Relaxed surfaces of Sr3Pt2Zn3 (Cmcm)

Miller indices refer to the conventional cell with roughly a = 4.4 Å, b = 11.3 Å, c = 16.1 Å. A slab's termination, or an adsorbate's site, needn't be the most stable one. Unless it was free, the lattice is the bulk crystal's, which may come from another functional.

A (010) slab (8 Pt, 12 Sr and 12 Zn atoms), relaxed in RPBE:
32
Lattice="4.4914 0 0 0 16.2153 0 0 0 25.2648" pbc="T T F"
Sr 0 1.456 7.785
Sr 0 6.652 7.785
Sr 2.246 12.161 8.39
Zn 2.246 4.054 8.595
Zn 2.246 8.794 8.865
Zn 2.246 15.529 8.865
Pt 0 9.918 9.508
Pt 0 14.405 9.508
Pt 2.246 1.775 9.947
Pt 2.246 6.333 9.947
Zn 0 12.161 10.797
Zn 0 0.559 10.859
Sr 0 4.054 10.873
Zn 0 7.549 10.859
Sr 2.246 9.872 11.913
Sr 2.246 14.451 11.913
Sr 2.246 1.765 13.351
Sr 2.246 6.343 13.351
Zn 0 8.666 14.406
Sr 0 12.161 14.392
Zn 0 15.657 14.406
Zn 0 4.054 14.468
Pt 2.246 9.882 15.318
Pt 2.246 14.44 15.318
Pt 0 1.81 15.757
Pt 0 6.298 15.757
Zn 2.246 0.686 16.4
Zn 2.246 7.421 16.4
Zn 2.246 12.161 16.67
Sr 2.246 4.054 16.875
Sr 0 9.563 17.48
Sr 0 14.76 17.48

A (010) slab with H added as an adsorbate (1 H, 16 Pt, 24 Sr and 24 Zn atoms), relaxed in RPBE with the first 36 atoms held:
65
Lattice="8.9828 0 0 0 16.2153 0 0 0 25.2648" pbc="T T F"
Sr 0 1.456 6.535
Sr 4.491 1.456 6.535
Sr 0 6.652 6.535
Sr 4.491 6.652 6.535
Sr 2.246 12.161 7.14
Sr 6.737 12.161 7.14
Zn 2.246 4.054 7.345
Zn 6.737 4.054 7.345
Zn 2.246 8.794 7.615
Zn 6.737 8.794 7.615
Zn 2.246 15.529 7.615
Zn 6.737 15.529 7.615
Pt 0 9.918 8.258
Pt 4.491 9.918 8.258
Pt 0 14.405 8.258
Pt 4.491 14.405 8.258
Pt 2.246 1.775 8.697
Pt 6.737 1.775 8.697
Pt 2.246 6.333 8.697
Pt 6.737 6.333 8.697
Zn 0 12.161 9.547
Zn 4.491 12.161 9.547
Zn 0 0.559 9.609
Zn 4.491 0.559 9.609
Sr 0 4.054 9.623
Sr 4.491 4.054 9.623
Zn 0 7.549 9.609
Zn 4.491 7.549 9.609
Sr 2.246 9.872 10.663
Sr 6.737 9.872 10.663
Sr 2.246 14.451 10.663
Sr 6.737 14.451 10.663
Sr 2.246 1.765 12.101
Sr 6.737 1.765 12.101
Sr 2.246 6.343 12.101
Sr 6.737 6.343 12.101
Sr 4.517 12.167 13.135
Sr 8.957 12.167 13.135
Zn 4.502 4.069 13.216
Zn 8.972 4.069 13.216
Zn 4.496 8.671 13.155
Zn 8.978 8.671 13.155
Zn 0.004 15.664 13.154
Zn 4.487 15.664 13.154
Pt 2.246 14.401 13.915
Pt 2.246 9.887 14.05
Pt 6.737 9.903 14.081
Pt 6.737 14.458 14.089
Pt 0.007 1.818 14.461
Pt 4.485 1.818 14.461
Pt 0.002 6.308 14.49
Pt 4.489 6.308 14.49
Zn 6.737 0.691 15.136
Zn 2.246 7.438 15.137
Zn 6.737 7.435 15.139
Zn 2.246 0.697 15.21
Zn 2.246 12.169 15.362
Zn 6.737 12.194 15.433
Sr 6.737 4.045 15.594
Sr 2.246 4.076 15.576
Sr 0.005 9.584 16.224
Sr 4.486 9.584 16.224
Sr 0.112 14.806 16.235
Sr 4.379 14.806 16.235
H 2.246 16.009 16.851

A (010) slab with H added as an adsorbate (1 H, 16 Pt, 24 Sr and 24 Zn atoms), relaxed in RPBE with the first 36 atoms held:
65
Lattice="8.9828 0 0 0 16.2153 0 0 0 25.2648" pbc="T T F"
Sr 0 1.456 6.535
Sr 4.491 1.456 6.535
Sr 0 6.652 6.535
Sr 4.491 6.652 6.535
Sr 2.246 12.161 7.14
Sr 6.737 12.161 7.14
Zn 2.246 4.054 7.345
Zn 6.737 4.054 7.345
Zn 2.246 8.794 7.615
Zn 6.737 8.794 7.615
Zn 2.246 15.529 7.615
Zn 6.737 15.529 7.615
Pt 0 9.918 8.258
Pt 4.491 9.918 8.258
Pt 0 14.405 8.258
Pt 4.491 14.405 8.258
Pt 2.246 1.775 8.697
Pt 6.737 1.775 8.697
Pt 2.246 6.333 8.697
Pt 6.737 6.333 8.697
Zn 0 12.161 9.547
Zn 4.491 12.161 9.547
Zn 0 0.559 9.609
Zn 4.491 0.559 9.609
Sr 0 4.054 9.623
Sr 4.491 4.054 9.623
Zn 0 7.549 9.609
Zn 4.491 7.549 9.609
Sr 2.246 9.872 10.663
Sr 6.737 9.872 10.663
Sr 2.246 14.451 10.663
Sr 6.737 14.451 10.663
Sr 2.246 1.765 12.101
Sr 6.737 1.765 12.101
Sr 2.246 6.343 12.101
Sr 6.737 6.343 12.101
Zn 4.505 8.657 13.126
Zn 4.505 15.666 13.126
Zn -0.001 4.054 13.205
Zn 4.49 4.054 13.215
Zn 8.979 8.66 13.155
Sr -0.001 12.161 13.206
Sr 4.443 12.161 13.156
Zn 8.979 15.662 13.155
Pt 2.27 9.826 13.991
Pt 6.72 9.868 14.021
Pt 2.27 14.497 13.991
Pt 6.72 14.455 14.021
Pt 4.495 1.813 14.492
Pt 8.982 1.823 14.49
Pt 4.495 6.295 14.492
Pt 8.982 6.285 14.49
Zn 2.234 0.685 15.15
Zn 6.749 0.67 15.138
Zn 2.234 7.423 15.15
Zn 6.749 7.437 15.138
Zn 2.213 12.161 15.422
Zn 6.665 12.161 15.39
Sr 2.243 4.054 15.602
Sr 6.735 4.054 15.596
H 0.346 12.161 15.852
Sr 4.479 9.595 16.195
Sr 0.012 9.692 16.19
Sr 0.012 14.631 16.19
Sr 4.479 14.727 16.195

A (010) slab with OH added as an adsorbate (1 H, 1 O, 16 Pt, 24 Sr and 24 Zn atoms), relaxed in RPBE with the first 36 atoms held:
66
Lattice="8.9828 0 0 0 16.2153 0 0 0 25.2648" pbc="T T F"
Sr 0 1.456 6.535
Sr 4.491 1.456 6.535
Sr 0 6.652 6.535
Sr 4.491 6.652 6.535
Sr 2.246 12.161 7.14
Sr 6.737 12.161 7.14
Zn 2.246 4.054 7.345
Zn 6.737 4.054 7.345
Zn 2.246 8.794 7.615
Zn 6.737 8.794 7.615
Zn 2.246 15.529 7.615
Zn 6.737 15.529 7.615
Pt 0 9.918 8.258
Pt 4.491 9.918 8.258
Pt 0 14.405 8.258
Pt 4.491 14.405 8.258
Pt 2.246 1.775 8.697
Pt 6.737 1.775 8.697
Pt 2.246 6.333 8.697
Pt 6.737 6.333 8.697
Zn 0 12.161 9.547
Zn 4.491 12.161 9.547
Zn 0 0.559 9.609
Zn 4.491 0.559 9.609
Sr 0 4.054 9.623
Sr 4.491 4.054 9.623
Zn 0 7.549 9.609
Zn 4.491 7.549 9.609
Sr 2.246 9.872 10.663
Sr 6.737 9.872 10.663
Sr 2.246 14.451 10.663
Sr 6.737 14.451 10.663
Sr 2.246 1.765 12.101
Sr 6.737 1.765 12.101
Sr 2.246 6.343 12.101
Sr 6.737 6.343 12.101
Zn 4.506 15.674 13.134
Zn 8.968 15.674 13.134
Zn 4.498 4.06 13.215
Zn 8.976 4.06 13.215
Sr 4.539 12.158 13.159
Sr 8.935 12.158 13.159
Zn 4.512 8.704 13.292
Zn 8.962 8.704 13.292
Pt 2.246 9.939 14.024
Pt 2.246 14.51 14.023
Pt 6.737 14.442 14.079
Pt 6.737 9.922 14.159
Pt -0.001 1.825 14.499
Pt 4.492 1.825 14.499
Pt 4.51 6.297 14.496
Pt 8.964 6.297 14.496
Zn 2.246 7.437 14.991
Zn 6.737 0.703 15.135
Zn 2.246 0.73 15.154
Zn 6.737 7.497 15.182
Zn 2.246 12.248 15.308
Zn 6.737 12.168 15.491
Sr 2.246 4.079 15.596
Sr 6.737 4.074 15.606
Sr 0.004 14.809 16.212
Sr 4.487 14.809 16.212
Sr 0.253 9.599 16.478
Sr 4.239 9.599 16.478
O 2.246 9.402 17.882
H 2.246 9.077 18.795

A (010) slab (16 Pt, 24 Sr and 24 Zn atoms), relaxed in RPBE with the first 36 atoms held:
64
Lattice="8.9828 0 0 0 16.2153 0 0 0 25.2648" pbc="T T F"
Sr 0 1.456 6.535
Sr 4.491 1.456 6.535
Sr 0 6.652 6.535
Sr 4.491 6.652 6.535
Sr 2.246 12.161 7.14
Sr 6.737 12.161 7.14
Zn 2.246 4.054 7.345
Zn 6.737 4.054 7.345
Zn 2.246 8.794 7.615
Zn 6.737 8.794 7.615
Zn 2.246 15.529 7.615
Zn 6.737 15.529 7.615
Pt 0 9.918 8.258
Pt 4.491 9.918 8.258
Pt 0 14.405 8.258
Pt 4.491 14.405 8.258
Pt 2.246 1.775 8.697
Pt 6.737 1.775 8.697
Pt 2.246 6.333 8.697
Pt 6.737 6.333 8.697
Zn 0 12.161 9.547
Zn 4.491 12.161 9.547
Zn 0 0.559 9.609
Zn 4.491 0.559 9.609
Sr 0 4.054 9.623
Sr 4.491 4.054 9.623
Zn 0 7.549 9.609
Zn 4.491 7.549 9.609
Sr 2.246 9.872 10.663
Sr 6.737 9.872 10.663
Sr 2.246 14.451 10.663
Sr 6.737 14.451 10.663
Sr 2.246 1.765 12.101
Sr 6.737 1.765 12.101
Sr 2.246 6.343 12.101
Sr 6.737 6.343 12.101
Sr 0 12.164 13.14
Sr 4.492 12.164 13.14
Zn 0 4.054 13.218
Zn 4.492 4.054 13.218
Zn 0.001 8.663 13.153
Zn 4.491 8.663 13.153
Zn 0 15.662 13.153
Zn 4.492 15.662 13.153
Pt 2.246 9.888 14.057
Pt 6.737 9.888 14.059
Pt 2.246 14.439 14.062
Pt 6.737 14.437 14.063
Pt 0 1.812 14.499
Pt 4.491 1.812 14.499
Pt 0 6.296 14.498
Pt 4.491 6.296 14.498
Zn 2.246 0.685 15.136
Zn 6.737 0.684 15.135
Zn 2.246 7.426 15.133
Zn 6.737 7.426 15.134
Zn 2.246 12.162 15.408
Zn 6.737 12.162 15.411
Sr 2.246 4.054 15.612
Sr 6.737 4.054 15.612
Sr 0 9.561 16.222
Sr 4.491 9.561 16.222
Sr 0 14.765 16.223
Sr 4.492 14.765 16.223

A (010) slab with Sr4 beyond the crystal's formula (8 Pt, 16 Sr and 12 Zn atoms), relaxed in r2SCAN:
36
Lattice="4.3988 0 0 0 15.8388 0 0 0 28.2774" pbc="T T F"
Sr 0 9.68 7.837
Sr 0 14.079 7.837
Sr 0 1.731 9.386
Sr 0 6.189 9.386
Zn 2.199 8.485 10.219
Sr 2.199 11.879 10.152
Zn 2.199 15.274 10.219
Zn 2.199 3.96 10.454
Pt 0 9.622 10.932
Pt 0 14.137 10.932
Pt 2.199 1.704 11.629
Pt 2.199 6.215 11.629
Zn 0 0.565 12.34
Zn 0 7.355 12.34
Zn 0 11.879 12.284
Sr 0 3.96 12.649
Sr 2.199 9.553 13.321
Sr 2.199 14.205 13.321
Sr 2.199 1.634 14.957
Sr 2.199 6.286 14.957
Sr 0 11.879 15.629
Zn 0 8.484 15.938
Zn 0 15.274 15.938
Zn 0 3.96 15.994
Pt 2.199 9.624 16.648
Pt 2.199 14.134 16.648
Pt 0 1.702 17.345
Pt 0 6.217 17.345
Zn 2.199 11.879 17.824
Zn 2.199 0.565 18.058
Sr 2.199 3.96 18.125
Zn 2.199 7.354 18.058
Sr 0 9.65 18.892
Sr 0 14.108 18.892
Sr 0 1.76 20.44
Sr 0 6.159 20.44

A (010) slab with Sr6 beyond the crystal's formula (16 Pt, 30 Sr and 24 Zn atoms), relaxed in r2SCAN:
70
Lattice="4.3988 0 0 0 31.6777 0 0 0 28.2774" pbc="T T F"
Sr 0 9.525 7.749
Sr 0 25.471 7.894
Sr 0 29.865 7.886
Sr 0 6.135 9.32
Sr 0 21.941 9.344
Sr 0 1.703 9.381
Sr 0 17.288 9.433
Sr 2.199 12.089 9.892
Zn 2.199 8.535 10.17
Sr 2.199 27.675 10.211
Zn 2.199 24.257 10.269
Zn 2.199 31.084 10.261
Zn 2.199 3.95 10.424
Zn 2.199 19.708 10.375
Zn 2.199 15.251 10.458
Pt 0 9.733 10.779
Pt 0 25.424 10.982
Pt 0 29.94 10.977
Pt 0 14.162 11.079
Pt 2.199 1.704 11.622
Pt 2.199 6.244 11.566
Pt 2.199 21.971 11.609
Pt 2.199 17.53 11.655
Zn 0 7.437 12.194
Zn 0 11.879 12.194
Zn 0 0.559 12.336
Zn 0 23.136 12.303
Zn 0 27.678 12.337
Zn 0 16.402 12.498
Sr 0 3.996 12.612
Sr 0 19.795 12.601
Sr 2.199 9.617 13.238
Sr 2.199 14.136 13.394
Sr 2.199 25.326 13.377
Sr 2.199 30.023 13.355
Sr 2.199 1.654 14.922
Sr 2.199 6.352 14.9
Sr 2.199 17.542 14.883
Sr 2.199 22.061 15.039
Sr 0 11.882 15.676
Sr 0 27.682 15.665
Zn 0 15.275 15.779
Zn 0 4 15.941
Zn 0 31.119 15.942
Zn 0 8.542 15.975
Zn 0 19.798 16.083
Zn 0 24.241 16.083
Pt 2.199 14.148 16.622
Pt 2.199 9.706 16.668
Pt 2.199 25.434 16.711
Pt 2.199 29.973 16.656
Pt 0 17.515 17.198
Pt 0 1.738 17.3
Pt 0 6.253 17.295
Pt 0 21.944 17.499
Zn 2.199 16.427 17.819
Zn 2.199 11.97 17.902
Zn 2.199 27.727 17.853
Zn 2.199 0.594 18.017
Zn 2.199 7.421 18.008
Sr 2.199 4.003 18.066
Zn 2.199 23.143 18.107
Sr 2.199 19.589 18.385
Sr 0 14.39 18.845
Sr 0 9.737 18.933
Sr 0 29.975 18.896
Sr 0 25.543 18.957
Sr 0 1.812 20.392
Sr 0 6.206 20.383
Sr 0 22.152 20.529

A (010) slab with Pt2Sr12Zn2 beyond the crystal's formula (18 Pt, 36 Sr and 26 Zn atoms), relaxed in r2SCAN:
80
Lattice="4.3988 0 0 0 31.6777 0 0 0 36.4064" pbc="T T F"
Sr 0 23.437 8.456
Pt 2.199 22.519 10.429
Sr 0 20.179 10.519
Zn 0 23.2 11.549
Sr 2.199 9.722 11.833
Sr 2.199 14.216 11.849
Sr 2.199 25.433 11.792
Sr 2.199 29.882 11.919
Sr 2.199 1.715 13.43
Sr 2.199 6.195 13.385
Sr 2.199 17.632 13.467
Sr 2.199 22.009 13.539
Sr 0 11.93 14.134
Zn 0 8.504 14.212
Sr 0 27.663 14.24
Zn 0 15.325 14.294
Zn 0 24.297 14.289
Zn 0 31.084 14.304
Zn 0 3.96 14.481
Zn 0 19.821 14.562
Pt 2.199 9.647 14.916
Pt 2.199 14.163 14.953
Pt 2.199 29.944 15.012
Pt 2.199 25.444 15.076
Pt 0 6.228 15.629
Pt 0 1.705 15.667
Pt 0 17.565 15.766
Pt 0 22.052 15.858
Zn 2.199 7.364 16.335
Zn 2.199 11.895 16.269
Zn 2.199 0.557 16.388
Zn 2.199 16.413 16.411
Zn 2.199 27.708 16.382
Zn 2.199 23.199 16.486
Sr 2.199 3.967 16.675
Sr 2.199 19.802 16.786
Sr 0 9.561 17.302
Sr 0 14.215 17.351
Sr 0 25.365 17.416
Sr 0 30.038 17.407
Sr 0 1.64 18.999
Sr 0 6.313 18.991
Sr 0 17.462 19.056
Sr 0 22.117 19.105
Sr 2.199 11.876 19.62
Sr 2.199 27.71 19.731
Zn 2.199 8.479 19.92
Zn 2.199 3.969 20.024
Zn 2.199 15.265 19.995
Zn 2.199 31.121 20.018
Zn 2.199 19.782 20.138
Zn 2.199 24.313 20.072
Pt 0 9.626 20.548
Pt 0 14.113 20.64
Pt 0 29.972 20.74
Pt 0 25.449 20.777
Pt 2.199 6.234 21.331
Pt 2.199 1.734 21.394
Pt 2.199 17.515 21.453
Pt 2.199 22.03 21.49
Zn 0 11.857 21.844
Zn 0 27.718 21.926
Zn 0 0.594 22.103
Zn 0 7.381 22.117
Zn 0 16.353 22.112
Sr 0 4.015 22.166
Zn 0 23.173 22.194
Sr 0 19.747 22.272
Sr 2.199 9.669 22.867
Sr 2.199 14.045 22.939
Sr 2.199 25.483 23.021
Sr 2.199 29.962 22.976
Sr 2.199 1.795 24.488
Sr 2.199 6.244 24.615
Sr 2.199 17.461 24.557
Sr 2.199 21.956 24.573
Zn 0 8.478 24.857
Sr 0 11.499 25.888
Pt 2.199 9.158 25.977
Sr 0 8.24 27.951

A (010) slab (8 Pt, 12 Sr and 12 Zn atoms), relaxed in r2SCAN:
32
Lattice="4.3988 0 0 0 15.8388 0 0 0 25.1118" pbc="T T F"
Sr 0 1.408 7.764
Sr 0 6.512 7.764
Sr 2.199 11.879 8.339
Zn 2.199 3.96 8.64
Zn 2.199 8.588 8.877
Zn 2.199 15.171 8.877
Pt 0 9.683 9.482
Pt 0 14.076 9.482
Pt 2.199 1.726 9.926
Pt 2.199 6.193 9.926
Zn 0 11.879 10.73
Zn 0 0.546 10.794
Zn 0 7.373 10.794
Sr 0 3.96 10.853
Sr 2.199 9.626 11.861
Sr 2.199 14.132 11.861
Sr 2.199 1.706 13.251
Sr 2.199 6.213 13.251
Zn 0 8.466 14.317
Sr 0 11.879 14.259
Zn 0 15.293 14.317
Zn 0 3.96 14.381
Pt 2.199 9.646 15.185
Pt 2.199 14.113 15.185
Pt 0 1.763 15.63
Pt 0 6.156 15.63
Zn 2.199 0.668 16.234
Zn 2.199 7.251 16.234
Zn 2.199 11.879 16.471
Sr 2.199 3.96 16.772
Sr 0 9.327 17.348
Sr 0 14.431 17.348

A (010) slab with Sr2 beyond the crystal's formula (16 Pt, 26 Sr and 24 Zn atoms), relaxed in r2SCAN:
66
Lattice="4.3988 0 0 0 31.6777 0 0 0 28.2774" pbc="T T F"
Sr 0 30.13 7.866
Sr 0 1.933 9.293
Sr 0 17.192 9.322
Sr 0 22.238 9.323
Sr 0 6.612 9.435
Sr 2.199 11.896 9.913
Sr 2.199 27.526 9.969
Zn 2.199 19.718 10.192
Zn 2.199 4.142 10.348
Zn 2.199 31.147 10.266
Zn 2.199 15.143 10.424
Zn 2.199 8.66 10.488
Zn 2.199 24.303 10.471
Pt 0 29.902 10.876
Pt 0 14.078 11.05
Pt 0 9.715 11.098
Pt 0 25.439 11.097
Pt 2.199 1.81 11.526
Pt 2.199 17.515 11.506
Pt 2.199 21.941 11.484
Pt 2.199 6.317 11.641
Zn 0 0.568 12.169
Zn 0 11.908 12.33
Zn 0 27.722 12.255
Zn 0 16.371 12.375
Sr 0 19.733 12.422
Zn 0 23.129 12.367
Zn 0 7.44 12.483
Sr 0 3.992 12.559
Sr 2.199 30.023 13.317
Sr 2.199 14.147 13.435
Sr 2.199 25.43 13.407
Sr 2.199 9.677 13.477
Sr 2.199 17.53 14.842
Sr 2.199 22 14.801
Sr 2.199 6.248 14.87
Sr 2.199 1.655 14.96
Sr 0 27.685 15.718
Zn 0 24.238 15.794
Zn 0 8.549 15.911
Sr 0 11.944 15.855
Zn 0 15.307 15.903
Zn 0 19.769 15.948
Zn 0 3.956 16.022
Zn 0 31.11 16.108
Pt 2.199 25.361 16.637
Pt 2.199 9.736 16.794
Pt 2.199 14.162 16.772
Pt 2.199 29.868 16.751
Pt 0 6.239 17.18
Pt 0 17.6 17.228
Pt 0 21.963 17.179
Pt 0 1.776 17.401
Zn 2.199 7.374 17.806
Zn 2.199 23.018 17.789
Zn 2.199 16.535 17.853
Zn 2.199 27.536 17.929
Zn 2.199 0.53 18.011
Zn 2.199 11.96 18.085
Sr 2.199 4.152 18.309
Sr 2.199 19.782 18.364
Sr 0 25.066 18.843
Sr 0 9.44 18.954
Sr 0 14.486 18.956
Sr 0 29.745 18.984
Sr 0 1.548 20.411

A (010) slab with Sr2 beyond the crystal's formula (8 Pt, 14 Sr and 12 Zn atoms), relaxed in r2SCAN:
34
Lattice="4.3988 0 0 0 15.8388 0 0 0 28.2774" pbc="T T F"
Sr 0 14.269 7.804
Sr 0 1.868 9.281
Sr 0 6.506 9.428
Sr 2.199 11.717 9.957
Zn 2.199 15.284 10.212
Zn 2.199 4.06 10.338
Zn 2.199 8.539 10.497
Pt 0 14.068 10.831
Pt 0 9.635 11.127
Pt 2.199 1.753 11.537
Pt 2.199 6.229 11.631
Zn 0 0.545 12.174
Zn 0 11.922 12.255
Zn 0 7.362 12.491
Sr 0 3.928 12.56
Sr 2.199 14.203 13.293
Sr 2.199 9.647 13.432
Sr 2.199 6.192 14.846
Sr 2.199 1.636 14.984
Sr 0 11.911 15.718
Zn 0 8.477 15.786
Zn 0 3.917 16.023
Zn 0 15.294 16.104
Pt 2.199 9.609 16.646
Pt 2.199 14.086 16.741
Pt 0 6.204 17.15
Pt 0 1.771 17.446
Zn 2.199 7.299 17.78
Zn 2.199 11.778 17.94
Zn 2.199 0.555 18.066
Sr 2.199 4.122 18.321
Sr 0 9.333 18.849
Sr 0 13.971 18.996
Sr 0 1.57 20.474

A (010) slab with Sr5Zn3 beyond the crystal's formula (14 Pt, 26 Sr and 24 Zn atoms), relaxed in r2SCAN:
64
Lattice="4.3988 0 0 0 31.6777 0 0 0 28.2774" pbc="T T F"
Sr 0 30.065 7.823
Sr 0 22.083 9.22
Sr 0 1.916 9.258
Sr 0 17.098 9.307
Sr 0 6.621 9.481
Sr 2.199 11.836 9.989
Zn 2.199 19.621 10.135
Sr 2.199 27.628 10.101
Zn 2.199 31.14 10.238
Zn 2.199 4.131 10.336
Zn 2.199 15.076 10.448
Zn 2.199 24.237 10.514
Zn 2.199 8.628 10.597
Pt 0 29.881 10.86
Pt 0 14.02 11.085
Pt 0 9.679 11.195
Pt 2.199 21.882 11.376
Pt 2.199 1.791 11.484
Pt 2.199 17.452 11.488
Pt 2.199 6.277 11.686
Zn 0 0.551 12.143
Zn 0 23.094 12.254
Zn 0 11.877 12.408
Zn 0 16.328 12.388
Sr 0 19.688 12.356
Zn 0 27.832 12.402
Sr 0 3.97 12.549
Zn 0 7.409 12.557
Sr 2.199 30.054 13.343
Sr 2.199 25.454 13.412
Sr 2.199 14.139 13.47
Sr 2.199 9.651 13.583
Sr 2.199 22.026 14.695
Sr 2.199 17.538 14.807
Sr 2.199 1.624 14.935
Sr 2.199 6.223 14.866
Zn 0 24.269 15.72
Sr 0 27.708 15.729
Zn 0 3.846 15.875
Sr 0 11.99 15.922
Zn 0 15.349 15.889
Zn 0 19.801 15.869
Zn 0 8.583 16.024
Zn 0 31.127 16.135
Pt 2.199 25.401 16.591
Pt 2.199 14.226 16.79
Pt 2.199 29.887 16.793
Pt 2.199 9.795 16.902
Pt 0 21.999 17.082
Pt 0 17.658 17.192
Pt 0 1.796 17.418
Zn 2.199 23.05 17.681
Zn 2.199 7.441 17.764
Zn 2.199 16.602 17.83
Zn 2.199 27.546 17.942
Zn 2.199 0.538 18.039
Zn 2.199 12.057 18.142
Sr 2.199 4.05 18.176
Sr 2.199 19.841 18.288
Sr 0 25.056 18.797
Sr 0 14.58 18.97
Sr 0 29.761 19.019
Sr 0 9.595 19.058
Sr 0 1.612 20.454

A (010) slab with Sr7Zn3 beyond the crystal's formula (14 Pt, 28 Sr and 24 Zn atoms), relaxed in r2SCAN:
66
Lattice="8.7976 0 0 0 15.8388 0 0 0 28.2774" pbc="T T F"
Sr 4.399 14.219 7.788
Sr 0 14.254 7.779
Sr 0 1.855 9.269
Sr 4.399 1.864 9.253
Sr 0 6.474 9.434
Sr 4.399 6.45 9.415
Sr 2.151 11.779 10.023
Sr 6.647 11.779 10.023
Zn 2.214 15.276 10.201
Zn 6.584 15.276 10.201
Zn 2.194 4.051 10.341
Zn 6.604 4.051 10.341
Zn 2.174 8.529 10.515
Zn 6.624 8.529 10.515
Pt 4.399 14.027 10.832
Pt 0 14.074 10.818
Pt 0 9.662 11.159
Pt 2.199 1.743 11.509
Pt 6.599 1.743 11.509
Pt 2.217 6.24 11.619
Pt 6.58 6.24 11.619
Zn 4.399 0.516 12.142
Zn 0 0.548 12.165
Zn 0 11.935 12.324
Zn 4.399 11.986 12.353
Sr 4.399 3.893 12.546
Zn 4.399 7.29 12.506
Zn 0 7.361 12.492
Sr 0 3.91 12.555
Sr 2.182 14.214 13.303
Sr 6.616 14.214 13.303
Sr 2.192 9.639 13.454
Sr 6.605 9.639 13.454
Sr 2.192 6.2 14.823
Sr 6.605 6.2 14.823
Sr 2.182 1.625 14.974
Sr 6.616 1.625 14.974
Sr 0 11.929 15.723
Sr 4.399 11.945 15.731
Zn 0 8.478 15.786
Zn 4.399 8.549 15.771
Zn 4.399 3.853 15.924
Zn 0 3.904 15.954
Zn 0 15.291 16.113
Zn 4.399 15.323 16.135
Pt 2.217 9.599 16.658
Pt 6.58 9.599 16.658
Pt 2.199 14.096 16.769
Pt 6.599 14.096 16.769
Pt 0 6.177 17.118
Pt 4.399 1.812 17.445
Pt 0 1.765 17.459
Zn 2.174 7.31 17.763
Zn 6.624 7.31 17.763
Zn 2.194 11.788 17.936
Zn 6.604 11.788 17.936
Zn 2.214 0.562 18.076
Zn 6.584 0.562 18.076
Sr 2.151 4.06 18.255
Sr 6.647 4.06 18.255
Sr 0 9.365 18.844
Sr 4.399 9.388 18.862
Sr 0 13.983 19.008
Sr 4.399 13.975 19.025
Sr 0 1.584 20.498
Sr 4.399 1.619 20.49

A (010) slab with Sr8Zn2 beyond the crystal's formula (16 Pt, 32 Sr and 26 Zn atoms), relaxed in r2SCAN:
74
Lattice="8.7976 0 0 0 15.8388 0 0 0 30.4622" pbc="T T F"
Zn 0 11.879 8.004
Sr 2.181 9.631 8.887
Sr 6.617 9.631 8.887
Sr 2.181 14.127 8.887
Sr 6.617 14.127 8.887
Sr 2.217 1.741 10.506
Sr 6.58 1.741 10.506
Sr 2.217 6.178 10.506
Sr 6.58 6.178 10.506
Sr 0 11.879 11.185
Sr 4.399 11.879 11.211
Zn 0 8.474 11.343
Zn 4.399 8.491 11.293
Zn 0 15.284 11.343
Zn 4.399 15.267 11.293
Zn 0 3.96 11.544
Zn 4.399 3.96 11.592
Pt 2.199 9.623 12.017
Pt 6.599 9.623 12.017
Pt 2.199 14.135 12.017
Pt 6.599 14.135 12.017
Pt 0 1.703 12.731
Pt 0 6.216 12.731
Pt 4.399 1.695 12.754
Pt 4.399 6.224 12.754
Zn 2.194 11.879 13.352
Zn 6.604 11.879 13.352
Zn 2.193 0.564 13.457
Zn 6.604 0.564 13.457
Zn 2.193 7.355 13.457
Zn 6.604 7.355 13.457
Sr 2.18 3.96 13.756
Sr 6.617 3.96 13.756
Sr 4.399 9.544 14.395
Sr 0 9.56 14.416
Sr 0 14.199 14.416
Sr 4.399 14.214 14.395
Sr 4.399 1.64 16.046
Sr 4.399 6.279 16.046
Sr 0 1.625 16.067
Sr 0 6.294 16.067
Sr 2.218 11.879 16.706
Sr 6.579 11.879 16.706
Zn 2.205 8.484 17.005
Zn 6.592 8.484 17.005
Zn 2.205 15.274 17.005
Zn 6.592 15.274 17.005
Zn 2.205 3.96 17.11
Zn 6.593 3.96 17.11
Pt 0 9.615 17.708
Pt 4.399 9.623 17.731
Pt 0 14.144 17.708
Pt 4.399 14.136 17.731
Pt 2.2 1.703 18.445
Pt 6.598 1.703 18.445
Pt 2.2 6.216 18.445
Pt 6.598 6.216 18.445
Zn 0 11.879 18.87
Zn 4.399 11.879 18.918
Zn 4.399 0.554 19.119
Zn 4.399 7.365 19.119
Zn 0 0.572 19.169
Zn 0 7.347 19.169
Sr 0 3.96 19.251
Sr 4.399 3.96 19.277
Sr 2.182 9.661 19.956
Sr 6.616 9.661 19.956
Sr 2.182 14.098 19.956
Sr 6.616 14.098 19.956
Sr 2.218 1.712 21.575
Sr 6.58 1.712 21.575
Sr 2.218 6.207 21.575
Sr 6.58 6.207 21.575
Zn 4.399 3.96 22.458
